Relaxed surfaces of SnSbBa2O6 (P4/mmm)

Miller indices refer to the conventional cell with roughly a = 4.2 Å, c = 8.4 Å. A slab's termination, or an adsorbate's site, needn't be the most stable one. Unless it was free, the lattice is the bulk crystal's, which may come from another functional.

A (112) slab (20 Ba, 60 O, 10 Sb and 10 Sn atoms), relaxed in r2SCAN+rVV10 with the first 24 atoms held:
100
Lattice="10.2198 0 0 0 11.8024 0 0 0 27.845" pbc="T T F"
Sn 6.812 0 12.718
Sb 1.702 2.951 12.718
Sn 6.812 5.901 12.718
Sb 1.702 8.852 12.718
Ba 3.44 0 13.947
O 8.493 0 13.907
O 0.85 1.475 13.922
O 5.96 1.475 13.922
O 3.428 2.951 13.938
Ba 8.481 2.951 13.898
O 0.85 4.426 13.922
O 5.96 4.426 13.922
Ba 3.44 5.901 13.947
O 8.493 5.901 13.907
O 0.85 7.377 13.922
O 5.96 7.377 13.922
O 3.428 8.852 13.938
Ba 8.481 8.852 13.898
O 0.85 10.327 13.922
O 5.96 10.327 13.922
Sb 10.218 0 15.127
Sn 5.109 2.951 15.127
Sb 10.218 5.901 15.127
Sn 5.109 8.852 15.127
Sn 0.073 11.748 8.059
Sb 4.989 8.885 8.171
Ba 1.732 3.282 9.096
Ba 7.16 5.583 9.063
Ba 1.336 8.508 9.12
O 6.653 8.761 9.097
Ba 6.676 0.341 9.178
O 6.927 2.833 9.239
O 9.193 10.426 9.182
O 4.037 1.392 9.296
O 9.682 1.44 9.272
O 9.497 4.38 9.32
O 4.371 4.632 9.325
O 9.281 7.433 9.276
O 4.091 7.591 9.302
O 4.377 10.375 9.264
O 1.821 5.94 9.39
O 1.685 11.383 9.353
Sn 8.613 2.9 10.27
Sb 3.473 5.945 10.344
Sn 8.394 8.87 10.26
Sb 3.34 11.785 10.344
Ba 5.163 2.985 11.314
Ba 10.144 5.892 11.377
O 5.048 0.024 11.529
O 7.732 1.411 11.535
O 7.617 4.454 11.527
O 0.081 8.912 11.545
O 7.597 10.29 11.519
Ba 10.162 11.773 11.537
O 2.451 1.397 11.606
O 2.571 4.37 11.584
O 4.986 6.049 11.627
O 2.55 7.389 11.605
O 7.601 7.42 11.564
O 2.67 10.338 11.642
O 0.036 2.938 11.655
Ba 5.143 8.863 11.666
Ba 6.775 0.018 16.188
O 9.24 1.488 16.207
O 9.47 4.359 16.235
O 1.655 5.894 16.191
O 6.932 9 16.208
O 9.364 10.325 16.245
O 1.632 0.061 16.307
O 4.33 1.444 16.329
Ba 1.76 2.923 16.302
O 6.87 2.974 16.328
O 4.185 4.359 16.312
O 9.354 7.323 16.255
O 4.296 7.401 16.312
O 4.317 10.376 16.27
Ba 6.759 5.93 16.521
Ba 1.774 8.84 16.477
Sb 8.58 2.933 17.502
Sb 8.448 8.898 17.5
Sn 3.521 0.02 17.582
Sn 3.31 5.849 17.573
O 0.018 2.531 18.485
O 7.893 4.347 18.548
O 2.425 7.328 18.523
O 7.542 7.584 18.511
O 10.097 8.885 18.464
O 7.829 10.543 18.548
O 7.547 1.525 18.592
O 2.238 4.392 18.57
O 4.996 5.783 18.604
O 2.644 10.38 18.572
O 2.732 1.574 18.67
Ba 5.243 3.288 18.666
Ba 10.186 6.23 18.747
Ba 0.367 11.453 18.731
O 5.269 11.712 18.737
Ba 4.764 8.529 18.783
Sb 6.926 0.033 19.677
Sn 1.626 2.898 19.783

A (112) slab (10 Ba, 30 O, 5 Sb and 5 Sn atoms), relaxed in r2SCAN+rVV10 with the first 20 atoms held:
50
Lattice="5.9012 0 0 0 10.2198 0 0 0 26.6649" pbc="T T F"
O 1.475 0.85 11.513
O 4.426 0.85 11.513
Ba 0 3.44 11.538
O 2.951 3.428 11.529
O 1.475 5.96 11.513
O 4.426 5.96 11.513
O 0 8.493 11.498
Ba 2.951 8.481 11.489
Sn 2.951 5.109 12.718
Sb 0 10.218 12.718
O 0 1.724 13.938
Ba 2.951 1.736 13.947
O 1.475 4.257 13.922
O 4.426 4.257 13.922
Ba 0 6.777 13.898
O 2.951 6.789 13.907
O 1.475 9.367 13.922
O 4.426 9.367 13.922
Sn 0 3.405 15.127
Sb 2.951 8.515 15.127
Sb 0 3.557 7.88
Sn 2.951 8.372 7.911
O 1.402 2.645 8.858
O 4.5 2.645 8.858
O 2.951 10.072 9.051
O 0 5.052 9.164
O 1.483 7.64 9.184
O 4.418 7.64 9.184
Ba 0 10.141 9.238
Ba 2.951 5.116 9.344
Sb 2.951 1.679 10.217
Sn 0 6.791 10.31
O 1.501 7.695 16.12
O 4.4 7.695 16.12
O 2.951 10.181 16.104
O 1.482 2.552 16.207
O 4.419 2.552 16.207
O 0 5.228 16.167
Ba 2.951 5.062 16.541
Ba 0 10.214 16.542
Sn 2.951 1.726 17.556
Sb 0 6.708 17.601
O 0 8.432 18.396
O 1.488 0.81 18.533
O 4.413 0.81 18.533
O 1.495 5.981 18.486
O 4.406 5.981 18.486
O 2.951 3.381 18.635
Ba 2.951 8.51 18.745
Ba 0 3.2 18.808

A (001) slab (8 Ba, 24 O, 4 Sb and 4 Sn atoms), relaxed in r2SCAN+rVV10:
40
Lattice="4.1728 0 0 0 8.3456 0 0 0 32.4878" pbc="T T F"
O 2.086 0.251 8.132
Sb 0 8.289 8.058
O 0 6.418 8.279
Ba 2.086 6.004 9.801
O 0 0.282 10.081
Ba 2.086 2.133 10.138
O 0 3.978 10.146
Sn 0 4.152 12.111
O 0 6.264 12.137
Sn 0 8.323 12.092
O 2.086 0.006 12.18
O 0 2.044 12.332
O 2.086 4.154 12.267
Ba 2.086 2.063 14.129
Ba 2.086 6.246 14.078
O 0 4.21 14.25
O 0 8.269 14.248
O 0 2.067 16.208
Sb 0 4.154 16.245
O 2.086 4.155 16.244
Sb 0 8.327 16.243
O 2.086 8.328 16.244
O 0 6.24 16.28
O 0 0.037 18.238
O 0 4.096 18.239
Ba 2.086 2.073 18.41
Ba 2.086 6.236 18.359
O 0 6.217 20.155
O 2.086 8.327 20.221
O 2.086 4.179 20.307
O 0 2.091 20.35
Sn 0 4.15 20.396
Sn 0 8.325 20.377
Ba 2.086 6.306 22.35
O 0 8.151 22.342
O 0 4.455 22.407
Ba 2.086 1.831 22.687
O 0 2.245 24.209
Sb 0 4.116 24.429
O 2.086 4.424 24.356

A (110) slab (8 Ba, 24 O, 4 Sb and 4 Sn atoms), relaxed in r2SCAN+rVV10 with the first 16 atoms held:
40
Lattice="5.9012 0 0 0 8.3439 0 0 0 27.6024" pbc="T T F"
Sn 0 0 12.326
Ba 2.951 2.044 12.326
O 0 2.058 12.326
Sb 0 4.172 12.326
O 0 6.285 12.326
Ba 2.951 6.3 12.326
O 1.475 0 13.801
O 4.426 0 13.801
O 1.475 4.172 13.801
O 4.426 4.172 13.801
Sn 2.951 0 15.277
Ba 0 2.044 15.277
O 2.951 2.058 15.277
Sb 2.951 4.172 15.277
Ba 0 6.3 15.277
O 2.951 6.285 15.277
O 4.489 0 8.273
O 0.858 4.172 8.311
Sb 2.537 4.172 9.197
Ba 5.664 2.058 9.317
Ba 5.664 6.286 9.317
Sn 2.963 0 9.492
O 2.618 2.005 9.467
O 2.618 6.339 9.467
O 1.261 0 10.738
O 4.556 4.172 10.976
O 4.246 0 11.098
O 1.571 4.172 11.076
O 1.295 0 16.505
O 4.522 4.172 16.527
O 1.605 4.172 16.627
O 4.211 0 16.865
Sn 0.012 0 18.11
O 5.569 2.005 18.136
O 5.569 6.339 18.136
Ba 2.714 2.058 18.285
Ba 2.714 6.286 18.285
Sb 5.487 4.172 18.405
O 1.538 0 19.329
O 3.809 4.172 19.292

A (101) slab (12 Ba, 36 O, 6 Sb and 6 Sn atoms), relaxed in r2SCAN+rVV10 with the first 24 atoms held:
60
Lattice="8.3456 0 0 0 9.3291 0 0 0 27.0276" pbc="T T F"
O 0 9.304 11.632
O 4.173 9.304 11.632
Ba 2.086 4.702 11.663
Ba 6.259 4.702 11.663
Sb 0 1.865 12.577
O 2.086 1.865 12.577
Sb 4.173 1.865 12.577
O 6.259 1.865 12.577
O 0 6.529 12.577
O 4.173 6.529 12.577
O 0 3.755 13.523
O 4.173 3.755 13.523
Ba 2.086 8.357 13.492
Ba 6.259 8.357 13.492
O 0 0.932 14.443
O 4.173 0.932 14.443
Sn 0 5.596 14.443
O 2.086 5.596 14.443
Sn 4.173 5.596 14.443
O 6.259 5.596 14.443
Ba 2.086 2.835 15.395
Ba 6.259 2.835 15.395
O 0 7.437 15.364
O 4.173 7.437 15.364
O 8.3 1.944 8.216
Ba 2.022 6.708 8.164
O 1.829 4.049 8.613
Sb 4.337 3.918 8.729
O 0.157 8.28 8.941
O 3.945 8.364 8.919
Sb 8.327 3.641 9.035
O 6.35 3.703 9.076
Ba 6.311 0.574 9.441
Ba 2.027 0.811 9.713
O 8.311 5.448 9.867
O 4.11 5.488 9.889
O 4.057 2.663 10.177
Sn 8.3 7.395 10.704
Sn 4.183 7.456 10.695
O 0.121 2.864 10.848
O 2.065 7.313 10.799
O 6.249 7.458 10.828
O 6.261 0.012 16.112
O 2.07 9.247 16.11
O 4.28 4.589 16.169
Sb 4.135 9.32 16.25
O 8.272 4.664 16.341
Sb 0.015 9.26 16.28
O 4.199 1.787 17.04
O 8.258 1.758 17.091
Ba 6.176 6.474 17.299
Ba 2.236 6.636 17.51
O 2.175 3.672 17.898
O 4.32 8.446 17.935
Sn 4.149 3.796 18.037
O 8.162 8.368 17.969
Sn 0.108 3.599 18.188
O 6.057 3.293 18.268
Ba 6.206 0.785 18.788
O 4.194 5.591 18.808
